Relaxed structures: Pm-3m HoMg(100) on Pnma NiSi(001)

6 cells of HoMg(100) on 5 of NiSi(001), with [012] along [120]; the film is strained by +1.2% and −1.1% in the plane and +0.1% along its normal. The learned potential PET-MAD placed the film on the substrate, for up to three pairs of terminations. DFT then relaxed up to 6 Å on each side of the interface, with the rest of the substrate held and the rest of the film rigid, and the same atoms of each slab alone.

The interface (24 Ho, 24 Mg, 50 Ni and 50 Si atoms), relaxed in r2SCAN+rVV10:
148
Lattice="-6.657 5.109 0 -3.3285 -10.218 0 0 0 40.96" pbc="T T F"
Si -4.159 -9.282 6.559
Si -7.488 -4.173 6.559
Si -4.159 -4.173 6.559
Si -7.488 0.936 6.559
Si -4.159 0.936 6.559
Ni -5.825 -7.796 6.975
Ni -9.154 -2.687 6.975
Ni -5.825 -2.687 6.975
Ni -2.497 -2.687 6.975
Ni -5.825 2.421 6.975
Ni -9.153 -5.196 7.638
Ni -5.824 -5.196 7.638
Ni -2.496 -5.196 7.638
Ni -5.824 -0.087 7.638
Ni -2.496 -0.087 7.638
Si -7.489 -6.755 8.113
Si -4.161 -6.755 8.113
Si -7.489 -1.646 8.113
Si -4.161 -1.646 8.113
Si -0.832 -1.646 8.113
Si -9.153 -3.497 9.13
Si -5.825 -3.497 9.13
Si -2.496 -3.497 9.13
Si -5.825 1.612 9.13
Si -2.496 1.612 9.13
Ni -7.49 -5.085 9.685
Ni -4.161 -5.085 9.685
Ni -7.49 0.024 9.685
Ni -4.161 0.024 9.685
Ni -0.833 0.024 9.685
Ni -4.161 -7.619 10.346
Ni -7.489 -2.51 10.346
Ni -4.161 -2.51 10.346
Ni -0.832 -2.51 10.346
Ni -4.161 2.599 10.346
Si -5.824 -6.025 10.943
Si -2.496 -6.025 10.943
Si -5.824 -0.916 10.943
Si -2.496 -0.916 10.943
Si -5.824 4.193 10.943
Si -4.161 -9.304 11.857
Si -7.489 -4.195 11.857
Si -4.161 -4.195 11.857
Si -7.489 0.914 11.857
Si -4.161 0.914 11.857
Ni -5.825 -7.705 12.446
Ni -9.153 -2.595 12.446
Ni -5.825 -2.595 12.446
Ni -2.496 -2.595 12.446
Ni -5.825 2.513 12.446
Ni -9.153 -5.15 13.128
Ni -5.825 -5.15 13.128
Ni -2.496 -5.15 13.128
Ni -5.825 -0.041 13.128
Ni -2.496 -0.041 13.128
Si -7.489 -6.749 13.717
Si -4.161 -6.749 13.717
Si -7.489 -1.64 13.717
Si -4.161 -1.64 13.717
Si -0.832 -1.64 13.717
Si -5.818 -3.47 14.618
Si -2.484 -3.454 14.639
Si -2.507 1.626 14.631
Si -9.153 -3.489 14.687
Si -5.804 1.631 14.651
Ni -4.18 -5.063 15.145
Ni -7.498 0.058 15.222
Ni -7.464 -5.088 15.27
Ni -4.113 0.025 15.288
Ni -0.841 0.012 15.272
Ni -4.225 -7.648 15.898
Ni -7.432 -2.542 15.868
Ni -4.162 -2.462 15.889
Ni -7.459 2.591 15.935
Ni -4.158 2.566 15.913
Si -2.517 -6.087 16.4
Si -5.857 -0.889 16.494
Si -5.787 4.154 16.541
Si -5.814 -6.059 16.581
Si -2.451 -0.946 16.63
Si -4.141 -4.175 17.249
Si -4.264 -9.2 17.528
Si -4.148 0.833 17.529
Si -7.539 0.982 17.51
Si -7.399 -4.205 17.569
Ni -9.127 -2.706 17.805
Ni -5.84 -2.571 17.982
Ni -6.103 -7.695 18.149
Ni -2.587 -2.632 18.16
Ni -5.578 2.542 18.165
Ni -2.667 -5.27 18.513
Ni -9.211 -5.13 18.624
Ni -5.96 -0.099 18.648
Ni -5.517 -5.092 18.679
Ni -2.367 -0.088 18.84
Si -7.724 -1.644 19.145
Si -0.747 -1.761 19.214
Si -4.321 -1.417 19.334
Si -7.255 -6.183 19.599
Si -3.844 -3.958 19.898
Ho -4.134 -7.215 19.993
Ho -4.228 1.331 20.533
Ho -7.696 0.699 20.648
Ho -6.42 -3.421 20.834
Ho -9.469 -5.359 21.233
Ho -2.64 -1.741 21.395
Mg -6.738 -6.242 22.618
Mg -3.685 -4.464 22.708
Mg -8.726 -2.316 22.717
Mg -5.394 -0.818 22.847
Mg -1.907 1.056 22.879
Mg -6.731 2.431 23.08
Ho -6.13 -3.443 24.646
Ho -9.346 -5.083 24.702
Ho -4.424 -6.807 24.822
Ho -2.746 -1.706 24.762
Ho -7.815 -0.013 24.758
Ho -4.355 1.637 24.778
Mg -6.91 -5.974 26.617
Mg -3.581 -4.271 26.617
Mg -8.574 -2.568 26.617
Mg -5.245 -0.865 26.617
Mg -1.917 0.838 26.617
Mg -6.91 2.541 26.617
Ho -4.413 -6.825 28.5
Ho -9.406 -5.122 28.5
Ho -6.077 -3.419 28.5
Ho -2.749 -1.716 28.5
Ho -7.742 -0.013 28.5
Ho -4.413 1.69 28.5
Mg -6.908 -5.974 30.392
Mg -3.579 -4.271 30.392
Mg -8.572 -2.568 30.392
Mg -5.243 -0.865 30.392
Mg -1.915 0.838 30.392
Mg -6.908 2.541 30.392
Ho -4.413 -6.828 32.321
Ho -9.406 -5.124 32.321
Ho -6.077 -3.421 32.321
Ho -2.749 -1.718 32.321
Ho -7.742 -0.015 32.321
Ho -4.413 1.687 32.321
Mg -6.907 -5.976 34.294
Mg -3.579 -4.273 34.294
Mg -8.572 -2.57 34.294
Mg -5.243 -0.867 34.294
Mg -1.915 0.836 34.294
Mg -6.907 2.539 34.294

The strained slab of Pm-3m HoMg(100) alone (24 Ho and 24 Mg atoms), relaxed in r2SCAN+rVV10:
48
Lattice="-6.657 5.109 0 -3.3285 -10.218 0 0 0 26.88" pbc="T T F"
Ho -4.427 -6.837 6.918
Ho -9.42 -5.134 6.918
Ho -6.091 -3.431 6.918
Ho -2.763 -1.728 6.918
Ho -7.755 -0.025 6.918
Ho -4.427 1.678 6.918
Mg -6.923 -5.986 8.702
Mg -3.595 -4.283 8.702
Mg -8.588 -2.58 8.702
Mg -5.259 -0.877 8.702
Mg -1.931 0.826 8.702
Mg -6.923 2.529 8.702
Ho -4.427 -6.837 10.553
Ho -9.42 -5.134 10.553
Ho -6.091 -3.431 10.553
Ho -2.763 -1.728 10.553
Ho -7.756 -0.025 10.553
Ho -4.427 1.678 10.553
Mg -6.924 -5.986 12.448
Mg -3.595 -4.283 12.448
Mg -8.588 -2.58 12.448
Mg -5.259 -0.877 12.448
Mg -1.931 0.826 12.448
Mg -6.924 2.529 12.448
Ho -4.427 -6.837 14.331
Ho -9.42 -5.134 14.331
Ho -6.091 -3.431 14.331
Ho -2.763 -1.728 14.331
Ho -7.756 -0.025 14.331
Ho -4.427 1.678 14.331
Mg -6.921 -5.986 16.223
Mg -3.593 -4.283 16.223
Mg -8.585 -2.58 16.223
Mg -5.257 -0.877 16.223
Mg -1.929 0.826 16.223
Mg -6.921 2.529 16.223
Ho -4.427 -6.84 18.153
Ho -9.42 -5.137 18.153
Ho -6.091 -3.434 18.153
Ho -2.763 -1.731 18.153
Ho -7.755 -0.028 18.153
Ho -4.427 1.675 18.153
Mg -6.921 -5.989 20.125
Mg -3.593 -4.285 20.125
Mg -8.585 -2.583 20.125
Mg -5.257 -0.879 20.125
Mg -1.928 0.823 20.125
Mg -6.921 2.526 20.125

The interface (24 Ho, 24 Mg, 50 Ni and 50 Si atoms), relaxed in r2SCAN+rVV10:
148
Lattice="-6.657 5.109 0 -3.3285 -10.218 0 0 0 40.96" pbc="T T F"
Si -4.159 -9.282 6.806
Si -7.488 -4.173 6.806
Si -4.159 -4.173 6.806
Si -7.488 0.936 6.806
Si -4.159 0.936 6.806
Ni -5.825 -7.796 7.223
Ni -9.154 -2.687 7.223
Ni -5.825 -2.687 7.223
Ni -2.497 -2.687 7.223
Ni -5.825 2.421 7.223
Ni -9.153 -5.196 7.885
Ni -5.824 -5.196 7.885
Ni -2.496 -5.196 7.885
Ni -5.824 -0.087 7.885
Ni -2.496 -0.087 7.885
Si -7.489 -6.755 8.36
Si -4.161 -6.755 8.36
Si -7.489 -1.646 8.36
Si -4.161 -1.646 8.36
Si -0.832 -1.646 8.36
Si -9.153 -3.497 9.377
Si -5.825 -3.497 9.377
Si -2.496 -3.497 9.377
Si -5.825 1.612 9.377
Si -2.496 1.612 9.377
Ni -7.49 -5.085 9.932
Ni -4.161 -5.085 9.932
Ni -7.49 0.024 9.932
Ni -4.161 0.024 9.932
Ni -0.833 0.024 9.932
Ni -4.161 -7.619 10.593
Ni -7.489 -2.51 10.593
Ni -4.161 -2.51 10.593
Ni -0.832 -2.51 10.593
Ni -4.161 2.599 10.593
Si -5.824 -6.025 11.19
Si -2.496 -6.025 11.19
Si -5.824 -0.916 11.19
Si -2.496 -0.916 11.19
Si -5.824 4.193 11.19
Si -4.161 -9.304 12.105
Si -7.489 -4.195 12.105
Si -4.161 -4.195 12.105
Si -7.489 0.914 12.105
Si -4.161 0.914 12.105
Ni -5.825 -7.705 12.693
Ni -9.153 -2.595 12.693
Ni -5.825 -2.595 12.693
Ni -2.496 -2.595 12.693
Ni -5.825 2.513 12.693
Ni -9.153 -5.15 13.376
Ni -5.825 -5.15 13.376
Ni -2.496 -5.15 13.376
Ni -5.825 -0.041 13.376
Ni -2.496 -0.041 13.376
Si -7.489 -6.749 13.964
Si -4.161 -6.749 13.964
Si -7.489 -1.64 13.964
Si -4.161 -1.64 13.964
Si -0.832 -1.64 13.964
Si -9.153 -3.459 14.886
Si -5.839 -3.478 14.885
Si -2.487 -3.463 14.891
Si -5.82 1.622 14.886
Si -2.489 1.629 14.885
Ni -7.524 -5.073 15.492
Ni -4.162 -5.067 15.461
Ni -7.508 0.034 15.499
Ni -4.132 0.026 15.482
Ni -0.791 0.035 15.499
Ni -4.172 -7.616 16.137
Ni -4.174 -2.497 16.134
Ni -4.174 2.568 16.141
Ni -7.478 -2.513 16.17
Ni -7.453 2.581 16.164
Si -5.851 -6.045 16.739
Si -2.518 -6.058 16.755
Si -5.823 -0.91 16.766
Si -2.441 -0.948 16.761
Si -5.814 4.15 16.826
Si -4.197 -4.141 17.621
Si -7.504 -4.207 17.706
Si -4.101 0.837 17.67
Si -7.513 0.926 17.724
Si -4.164 -9.142 17.752
Ni -6.046 -7.704 18.287
Ni -9.113 -2.583 18.347
Ni -5.84 -2.584 18.327
Ni -2.472 -2.607 18.287
Ni -5.614 2.528 18.439
Ni -5.76 -5.176 18.884
Ni -2.705 -5.22 18.881
Ni -2.298 -0.083 18.934
Ni -5.787 -0.021 18.884
Ni -9.239 -5.148 18.953
Si -7.481 -1.357 19.393
Si -4.086 -1.387 19.428
Si -4.372 -6.83 19.519
Si -0.746 -1.582 19.579
Si -7.462 -6.436 19.739
Mg -7.48 -3.839 20.441
Mg -4.211 -3.837 20.475
Mg -7.588 1.072 20.484
Mg -3.936 1.196 20.52
Ho -4.043 -9.148 21.233
Mg -2.573 -6.433 21.285
Mg -2.521 -1.496 21.622
Ho -5.729 -1.295 21.71
Ho -5.877 3.142 21.999
Ho -5.836 -5.997 22.188
Ho -2.493 -4.3 23.272
Ho -7.808 -2.842 23.406
Mg -3.484 1.445 24.08
Mg -3.757 -6.992 24.534
Mg -1.65 -1.571 24.523
Mg -8.516 -5.421 24.649
Mg -5.097 -3.47 24.649
Mg -6.533 -0.025 24.59
Ho -4.284 -9.468 26.56
Ho -5.948 -6.062 26.56
Ho -2.619 -4.359 26.56
Ho -7.612 -2.656 26.56
Ho -4.284 -0.953 26.56
Ho -5.948 2.453 26.56
Mg -3.451 -6.913 28.444
Mg -8.444 -5.21 28.444
Mg -5.116 -3.507 28.444
Mg -1.787 -1.805 28.444
Mg -6.78 -0.102 28.444
Mg -3.451 1.601 28.444
Ho -4.287 -9.468 30.363
Ho -5.951 -6.062 30.363
Ho -2.623 -4.359 30.363
Ho -7.615 -2.656 30.363
Ho -4.287 -0.953 30.363
Ho -5.951 2.453 30.363
Mg -3.45 -6.911 32.278
Mg -8.443 -5.208 32.278
Mg -5.114 -3.505 32.278
Mg -1.786 -1.802 32.278
Mg -6.778 -0.099 32.278
Mg -3.45 1.604 32.278
Ho -4.283 -9.47 34.135
Ho -5.947 -6.064 34.135
Ho -2.619 -4.361 34.135
Ho -7.612 -2.658 34.135
Ho -4.283 -0.955 34.135
Ho -5.947 2.451 34.135

The strained slab of Pm-3m HoMg(100) alone (24 Ho and 24 Mg atoms), relaxed in r2SCAN+rVV10:
48
Lattice="-6.657 5.109 0 -3.3285 -10.218 0 0 0 26.88" pbc="T T F"
Mg -3.48 -6.912 6.792
Mg -8.471 -5.21 6.791
Mg -5.145 -3.51 6.791
Mg -1.816 -1.807 6.79
Mg -6.814 -0.102 6.79
Mg -3.478 1.605 6.79
Ho -5.977 -6.062 8.789
Ho -2.649 -4.358 8.789
Ho -7.641 -2.655 8.788
Ho -4.313 -0.952 8.786
Ho -0.984 0.749 8.787
Ho -5.977 2.454 8.787
Mg -3.481 -6.913 10.685
Mg -8.474 -5.21 10.685
Mg -5.146 -3.506 10.685
Mg -1.817 -1.803 10.684
Mg -6.809 -0.1 10.685
Mg -3.481 1.602 10.684
Ho -5.978 -6.061 12.556
Ho -2.65 -4.358 12.556
Ho -7.643 -2.655 12.556
Ho -4.314 -0.952 12.556
Ho -0.985 0.751 12.556
Ho -5.978 2.454 12.556
Mg -3.482 -6.913 14.44
Mg -8.475 -5.21 14.44
Mg -5.146 -3.507 14.44
Mg -1.818 -1.804 14.44
Mg -6.81 -0.101 14.44
Mg -3.482 1.602 14.44
Ho -5.982 -6.061 16.36
Ho -2.653 -4.358 16.36
Ho -7.646 -2.655 16.36
Ho -4.317 -0.952 16.36
Ho -0.989 0.751 16.36
Ho -5.982 2.454 16.36
Mg -3.48 -6.91 18.274
Mg -8.473 -5.207 18.274
Mg -5.144 -3.505 18.274
Mg -1.816 -1.802 18.274
Mg -6.809 -0.098 18.274
Mg -3.48 1.605 18.274
Ho -5.978 -6.063 20.131
Ho -2.649 -4.36 20.131
Ho -7.642 -2.657 20.131
Ho -4.313 -0.954 20.131
Ho -0.985 0.749 20.131
Ho -5.978 2.452 20.131
